Relaxed surfaces of CsYTe2 (R-3m)

Miller indices refer to the conventional cell with roughly a = 4.5 Å, c = 26.8 Å. A slab's termination, or an adsorbate's site, needn't be the most stable one. Unless it was free, the lattice is the bulk crystal's, which may come from another functional.

A (10-14) slab (5 Cs, 10 Te and 5 Y atoms), relaxed in r2SCAN+rVV10:
20
Lattice="4.5038 0 0 0 10.2695 0 0 0 30.3566" pbc="T T F"
Cs 2.252 4.251 8.144
Te 0 7.378 8.148
Te 0 1.219 8.681
Y 2.252 9.334 8.743
Te 2.252 9.352 11.702
Y 0 1.24 11.797
Cs 0 6.303 11.787
Te 2.252 3.331 12.035
Te 0 1.05 14.903
Y 2.252 3.16 15.178
Cs 2.252 8.294 15.178
Te 0 5.269 15.453
Te 2.252 2.989 18.321
Cs 0 0.016 18.569
Y 0 5.079 18.56
Te 2.252 7.237 18.655
Y 2.252 7.255 21.614
Te 0 5.1 21.676
Cs 2.252 2.068 22.212
Te 0 9.21 22.208

A (10-17) slab (12 Cs, 24 Te and 12 Y atoms), relaxed in r2SCAN+rVV10:
48
Lattice="9.0075 0 0 -2.2519 12.6982 0 0 0 32.7001" pbc="T T F"
Cs 6.754 12.239 8.112
Te 0.022 9.718 9.259
Te 4.482 9.718 9.26
Te -0.003 5.621 9.792
Te 4.507 5.648 9.798
Y 2.248 7.683 9.875
Y 6.76 7.698 9.891
Cs 2.298 2.794 10.82
Cs 6.709 2.789 10.813
Te 2.251 12.672 11.926
Te 6.756 12.688 11.886
Y 0.013 10.595 12.238
Y 4.49 10.594 12.235
Te 2.25 8.474 12.726
Te 6.757 8.49 12.738
Cs -0.003 5.565 13.63
Cs 4.507 5.575 13.639
Te 2.253 2.758 14.676
Te 6.754 2.758 14.669
Y 4.505 0.641 14.969
Y -0.002 0.653 14.974
Te -0.009 11.239 15.279
Te 4.513 11.236 15.277
Cs 2.249 8.39 16.346
Cs 6.758 8.382 16.354
Te 0.009 5.534 17.421
Te 4.495 5.536 17.423
Y 2.254 3.421 17.726
Y 6.754 3.434 17.731
Te -0.001 1.316 18.024
Te 4.505 1.317 18.031
Cs 0.003 11.208 19.07
Cs 4.501 11.197 19.061
Te 2.251 8.282 19.962
Te 6.757 8.298 19.974
Y -0.013 6.178 20.462
Y 4.517 6.179 20.465
Te 2.252 4.084 20.814
Te 6.756 4.1 20.774
Cs -0.046 1.28 21.881
Cs 4.55 1.285 21.887
Y 2.248 9.074 22.81
Y 6.759 9.09 22.825
Te 4.5 11.125 22.902
Te 0.003 11.152 22.909
Te -0.022 7.054 23.442
Te 4.525 7.055 23.44
Cs 2.253 4.534 24.588

A (0001) slab (4 Cs, 8 Te and 4 Y atoms), relaxed in r2SCAN+rVV10:
16
Lattice="4.5038 0 0 0 7.8007 0 0 0 34.0907" pbc="T T F"
Cs 0 7.784 8.561
Te 0 2.64 10.894
Te 2.252 6.463 10.937
Y 2.252 1.329 12.595
Y 0 5.173 12.64
Te 0 0.002 14.294
Te 2.252 3.897 14.334
Cs 2.252 6.527 17.032
Cs 0 2.573 17.059
Te 2.252 1.298 19.796
Te 0 5.203 19.757
Y 2.252 3.928 21.451
Y 0 7.772 21.495
Te 0 2.638 23.154
Te 2.252 6.461 23.196
Cs 2.252 1.317 25.53

A (1 0 -1 10) slab (7 Cs, 14 Te and 7 Y atoms), relaxed in r2SCAN+rVV10:
28
Lattice="4.5038 0 0 0 15.7305 0 0 0 30.8954" pbc="T T F"
Cs 0 6.927 7.551
Te 0 3.389 8.261
Y 2.252 1.464 9.178
Te 0 15.147 9.41
Te 2.252 6.704 10.393
Cs 2.252 12.402 10.886
Y 0 4.675 11.123
Te 2.252 2.668 11.882
Te 0 9.903 12.569
Cs 0 15.654 13.214
Y 2.252 7.929 13.281
Te 0 5.872 13.951
Te 2.252 13.097 14.731
Cs 2.252 3.224 15.448
Y 0 11.089 15.448
Te 2.252 9.081 16.165
Te 0 0.575 16.944
Y 2.252 14.249 17.614
Cs 0 6.524 17.681
Te 0 12.275 18.327
Te 2.252 3.779 19.013
Y 0 1.772 19.772
Cs 2.252 9.776 20.009
Te 2.252 15.474 20.502
Te 0 7.031 21.486
Y 2.252 4.983 21.717
Te 0 3.059 22.635
Cs 0 15.251 23.344

A (10-14) slab (7 Cs, 14 Te and 7 Y atoms), relaxed in r2SCAN+rVV10 with the first 6 atoms held:
28
Lattice="4.5038 0 0 0 10.2695 0 0 0 37.0831" pbc="T T F"
Te 0 5.281 15.44
Te 2.252 3.013 18.28
Cs 0 0 18.542
Y 0 5.135 18.542
Te 2.252 7.256 18.803
Te 0 4.988 21.643
Cs 2.252 4.226 8.138
Te 0 7.358 8.158
Te 0 1.192 8.691
Y 2.252 9.308 8.769
Te 2.252 9.331 11.733
Y 0 1.221 11.804
Cs 0 6.288 11.789
Te 2.252 3.315 12.024
Te 0 1.054 14.909
Y 2.252 3.168 15.162
Cs 2.252 8.296 15.251
Cs 2.252 1.973 21.832
Y 2.252 7.102 21.921
Te 0 9.215 22.174
Te 2.252 6.955 25.059
Te 2.252 0.939 25.35
Cs 0 3.981 25.295
Y 0 9.049 25.28
Y 2.252 0.962 28.314
Te 0 9.078 28.393
Te 0 2.912 28.925
Cs 2.252 6.044 28.945
